Relaxed structures: I41md NbAs(001) on Pm-3m TmTl(100)

9 cells of NbAs(001) on 8 of TmTl(100), with [100] along [011]; the film is strained by +1.2% and +1.2% in the plane and −1.0% along its normal. The learned potential PET-MAD placed the film on the substrate, for up to three pairs of terminations. DFT then relaxed up to 6 Å on each side of the interface, with the rest of the substrate held and the rest of the film rigid, and the same atoms of each slab alone.

The interface (36 As, 36 Nb, 32 Tl and 32 Tm atoms), relaxed in r2SCAN+rVV10:
136
Lattice="7.4147 7.4147 0 -7.4147 7.4147 0 0 0 38.4" pbc="T T F"
Tl -1.853 5.558 6.593
Tl 1.855 5.558 6.593
Tl -5.56 9.265 6.593
Tl -1.853 9.265 6.593
Tl 1.855 9.265 6.593
Tl 5.562 9.265 6.593
Tl -1.853 12.973 6.593
Tl 1.855 12.973 6.593
Tm 0.001 0 8.352
Tm -3.707 3.707 8.352
Tm 0.001 3.707 8.352
Tm 3.708 3.707 8.352
Tm -3.707 7.415 8.352
Tm 0.001 7.415 8.352
Tm 3.708 7.415 8.352
Tm 0.001 11.122 8.352
Tl -1.847 1.858 10.221
Tl -5.554 5.565 10.221
Tl -1.847 5.565 10.221
Tl 1.86 5.565 10.221
Tl -5.554 9.273 10.221
Tl -1.847 9.273 10.221
Tl 1.86 9.273 10.221
Tl -1.847 12.98 10.221
Tm 0 0 12.181
Tm -3.707 3.707 12.181
Tm 0 3.707 12.181
Tm 3.707 3.707 12.181
Tm -3.707 7.415 12.181
Tm 0 7.415 12.181
Tm 3.707 7.415 12.181
Tm 0 11.122 12.181
Tl -1.854 1.854 14.035
Tl 1.854 1.854 14.035
Tl -5.561 5.561 14.035
Tl -1.854 5.561 14.035
Tl 1.854 5.561 14.035
Tl 5.561 5.561 14.035
Tl -1.854 9.268 14.035
Tl 1.854 9.268 14.035
Tm 0.019 7.391 15.696
Tm -3.633 3.69 15.841
Tm -3.693 11.091 15.806
Tm 7.308 7.493 15.875
Tm -0.03 3.653 15.988
Tm -3.719 7.427 15.996
Tm 3.711 7.506 16.003
Tm 0.059 11.051 15.962
Tl 1.683 13.093 17.479
Tl 2.039 5.392 17.556
Tl -1.915 9.366 17.562
Tl -1.978 5.308 17.757
Tl 5.553 5.674 17.892
Tl 2.327 9.525 17.924
Tl 1.604 1.83 17.996
Tm 0.181 7.462 18.736
Tm -3.702 10.918 19.739
Tm 0.184 4.547 19.923
Tm 3.062 7.187 19.926
Tm -0.046 10.276 19.937
Tm 0.13 14.632 19.887
Tl -2.224 2.314 20.032
Tm -4.555 4.709 19.987
Tm -2.627 7.479 19.967
Nb 0.186 7.319 21.862
Nb 0.22 2.375 22.033
Nb -2.267 4.798 22.03
Nb -4.775 7.322 22.041
Nb 2.71 9.782 21.989
Nb 2.667 4.853 22.125
Nb 5.137 7.287 22.074
Nb -2.274 9.787 22.135
Nb 0.195 12.291 22.072
As 2.627 7.348 22.846
As 0.252 9.756 22.838
As -4.737 4.837 22.894
As 0.178 4.87 22.853
As -7.23 7.34 22.855
As -2.252 7.265 22.858
As -4.751 9.79 22.86
As -2.278 12.255 22.881
As -2.254 2.346 22.975
Nb -3.503 6.072 24.84
Nb 1.434 6.078 24.826
Nb -1.046 8.561 24.818
Nb 1.439 11.009 24.834
Nb -1.025 3.627 24.864
Nb 3.881 8.534 24.863
Nb -5.992 8.551 24.858
Nb -3.513 11.017 24.873
Nb -1.038 13.505 24.862
As -1.042 1.14 25.814
As -3.509 3.602 25.806
As 1.438 3.611 25.805
As -5.981 6.076 25.798
As -1.031 6.094 25.794
As 3.9 6.07 25.806
As -3.514 8.544 25.799
As 1.416 8.542 25.794
As -1.035 11.025 25.8
Nb -2.275 2.372 27.751
Nb -4.746 4.844 27.751
Nb 0.197 4.844 27.751
Nb -7.218 7.315 27.751
Nb -2.275 7.315 27.751
Nb 2.668 7.315 27.751
Nb -4.746 9.787 27.751
Nb 0.197 9.787 27.751
Nb -2.275 12.258 27.751
As 0.197 2.373 28.704
As -2.274 4.844 28.704
As 2.669 4.844 28.704
As -4.746 7.316 28.704
As 0.197 7.316 28.704
As 5.141 7.316 28.704
As -2.274 9.787 28.704
As 2.669 9.787 28.704
As 0.197 12.259 28.704
Nb -1.041 1.144 30.698
Nb -3.513 3.616 30.698
Nb 1.431 3.616 30.698
Nb -5.984 6.088 30.698
Nb -1.041 6.088 30.698
Nb 3.902 6.088 30.698
Nb -3.513 8.559 30.698
Nb 1.431 8.559 30.698
Nb -1.041 11.031 30.698
As -1.044 3.614 31.609
As -3.515 6.085 31.609
As 1.428 6.085 31.609
As -5.987 8.557 31.609
As -1.043 8.557 31.609
As 3.9 8.557 31.609
As -3.515 11.028 31.609
As 1.428 11.028 31.609
As -1.043 13.5 31.609

The strained slab of I41md NbAs(001) alone (36 As and 36 Nb atoms), relaxed in r2SCAN+rVV10:
72
Lattice="7.4147 7.4147 0 -7.4147 7.4147 0 0 0 22.4" pbc="T T F"
Nb 0.196 2.38 6.5
Nb -2.276 4.852 6.5
Nb 2.667 4.852 6.5
Nb -4.747 7.323 6.5
Nb 0.196 7.323 6.5
Nb 5.139 7.323 6.5
Nb -2.276 9.795 6.5
Nb 2.667 9.795 6.5
Nb 0.196 12.267 6.5
As -2.276 2.38 6.941
As -4.747 4.852 6.941
As 0.196 4.852 6.941
As -7.219 7.323 6.941
As -2.276 7.323 6.941
As 2.667 7.323 6.941
As -4.747 9.795 6.941
As 0.196 9.795 6.941
As -2.276 12.266 6.941
Nb -1.035 3.61 9.008
Nb -3.506 6.082 9.008
Nb 1.437 6.082 9.008
Nb -5.978 8.553 9.008
Nb -1.035 8.553 9.008
Nb 3.908 8.553 9.008
Nb -3.507 11.025 9.008
Nb 1.437 11.025 9.008
Nb -1.035 13.496 9.008
As -1.035 1.139 9.986
As -3.507 3.611 9.986
As 1.436 3.611 9.986
As -5.979 6.082 9.986
As -1.035 6.082 9.986
As 3.908 6.082 9.986
As -3.507 8.554 9.986
As 1.436 8.554 9.986
As -1.035 11.025 9.986
Nb -2.271 2.374 11.954
Nb -4.742 4.846 11.954
Nb 0.201 4.846 11.954
Nb -7.214 7.318 11.954
Nb -2.271 7.318 11.954
Nb 2.672 7.318 11.954
Nb -4.742 9.789 11.954
Nb 0.201 9.789 11.954
Nb -2.271 12.261 11.954
As 0.201 2.375 12.907
As -2.27 4.847 12.907
As 2.673 4.847 12.907
As -4.742 7.318 12.907
As 0.201 7.318 12.907
As 5.144 7.318 12.907
As -2.27 9.79 12.907
As 2.673 9.79 12.907
As 0.201 12.261 12.907
Nb -1.037 1.147 14.901
Nb -3.509 3.618 14.901
Nb 1.435 3.618 14.901
Nb -5.98 6.09 14.901
Nb -1.037 6.09 14.901
Nb 3.906 6.09 14.901
Nb -3.509 8.561 14.901
Nb 1.435 8.561 14.901
Nb -1.037 11.033 14.901
As -1.04 3.616 15.812
As -3.511 6.088 15.812
As 1.432 6.088 15.812
As -5.983 8.559 15.812
As -1.04 8.559 15.812
As 3.904 8.559 15.812
As -3.511 11.031 15.812
As 1.432 11.031 15.812
As -1.04 13.502 15.812

The interface (36 As, 36 Nb, 32 Tl and 32 Tm atoms), relaxed in r2SCAN+rVV10:
136
Lattice="7.4147 7.4147 0 -7.4147 7.4147 0 0 0 38.4" pbc="T T F"
Tm -0.005 3.7 6.686
Tm -3.713 7.407 6.686
Tm -0.005 7.407 6.686
Tm 3.702 7.407 6.686
Tm -3.713 11.114 6.686
Tm -0.005 11.114 6.686
Tm 3.702 11.114 6.686
Tm -0.005 14.822 6.686
Tl 1.853 1.853 8.471
Tl -1.855 5.56 8.471
Tl 1.853 5.56 8.471
Tl 5.56 5.56 8.471
Tl -1.855 9.267 8.471
Tl 1.853 9.267 8.471
Tl 5.56 9.267 8.471
Tl 1.853 12.975 8.471
Tm -0.003 3.706 10.511
Tm 3.705 3.706 10.511
Tm -3.71 7.413 10.511
Tm -0.003 7.413 10.511
Tm 3.705 7.413 10.511
Tm 7.412 7.413 10.511
Tm -0.003 11.12 10.511
Tm 3.705 11.12 10.511
Tl -1.854 1.854 12.435
Tl 1.854 1.854 12.435
Tl -5.561 5.561 12.435
Tl -1.854 5.561 12.435
Tl 1.854 5.561 12.435
Tl 5.561 5.561 12.435
Tl -1.854 9.268 12.435
Tl 1.854 9.268 12.435
Tm 0 0 14.289
Tm -3.707 3.707 14.289
Tm 0 3.707 14.289
Tm 3.707 3.707 14.289
Tm -3.707 7.415 14.289
Tm 0 7.415 14.289
Tm 3.707 7.415 14.289
Tm 0 11.122 14.289
Tl -5.49 9.336 16.113
Tl 5.495 9.331 16.099
Tl -1.927 12.899 16.113
Tl 1.919 12.907 16.099
Tl -1.781 5.63 16.216
Tl 1.783 5.627 16.223
Tl -1.784 9.196 16.223
Tl 1.782 9.195 16.214
Tm -0.004 14.821 17.569
Tm -3.707 11.113 18.049
Tm 3.702 11.113 18.013
Tm -0.02 3.961 18.267
Tm -3.445 7.387 18.269
Tm 3.439 7.423 18.27
Tm 0.015 10.843 18.279
Tl -5.832 8.989 19.529
Tl -1.59 13.232 19.528
Tl 5.832 8.984 19.567
Tl 1.577 13.239 19.565
Tl -2.221 5.182 20.117
Tl 2.204 5.191 20.106
Tm -0.005 7.398 20.067
Tl -2.215 9.606 20.107
Tl 2.215 9.615 20.118
Nb -0.006 14.811 21.814
Nb 4.86 9.942 22.031
Nb -4.849 9.966 21.988
Nb -2.575 12.24 21.984
Nb 2.541 12.262 22.028
Nb 0.006 4.917 22.138
Nb -2.484 7.408 22.138
Nb 2.472 7.384 22.139
Nb -0.017 9.873 22.138
As 0.006 2.418 22.835
As -4.983 7.407 22.835
As 4.971 7.383 22.835
As -0.018 12.372 22.834
As -2.475 4.927 23.047
As 2.459 4.932 23.048
As -0.006 7.395 22.987
As -2.469 9.86 23.049
As 2.462 9.864 23.049
Nb 6.168 8.635 24.837
Nb 1.235 13.569 24.837
Nb 1.21 3.65 24.916
Nb -1.231 6.169 24.933
Nb 3.739 6.179 24.917
Nb -3.75 8.61 24.916
Nb 1.219 8.62 24.934
Nb -1.221 11.139 24.916
Nb 3.702 11.102 24.975
As -6.211 8.604 25.845
As -1.216 13.599 25.845
As -1.237 3.674 25.866
As 1.241 6.147 25.868
As -3.727 6.163 25.866
As -1.253 8.641 25.868
As 3.715 8.626 25.866
As -3.713 11.102 25.871
As 1.226 11.115 25.866
Nb -0.005 2.451 27.813
Nb -2.477 4.923 27.813
Nb 2.466 4.923 27.813
Nb -4.948 7.394 27.813
Nb -0.005 7.394 27.813
Nb 4.938 7.394 27.813
Nb -2.477 9.866 27.813
Nb 2.466 9.866 27.813
Nb -0.005 12.338 27.813
As -0.005 4.923 28.766
As -2.476 7.395 28.766
As 2.467 7.395 28.766
As -4.948 9.867 28.766
As -0.005 9.867 28.766
As 4.938 9.867 28.766
As -2.476 12.338 28.766
As 2.467 12.338 28.766
As -0.005 14.81 28.766
Nb -1.243 3.695 30.76
Nb -3.715 6.167 30.76
Nb 1.229 6.167 30.76
Nb -6.186 8.638 30.76
Nb -1.243 8.638 30.76
Nb 3.7 8.638 30.76
Nb -3.715 11.11 30.76
Nb 1.228 11.11 30.76
Nb -1.243 13.581 30.76
As 1.226 3.693 31.671
As -1.246 6.165 31.671
As 3.697 6.165 31.671
As -3.717 8.636 31.671
As 1.226 8.636 31.671
As 6.169 8.636 31.671
As -1.246 11.108 31.671
As 3.697 11.108 31.671
As 1.226 13.579 31.671
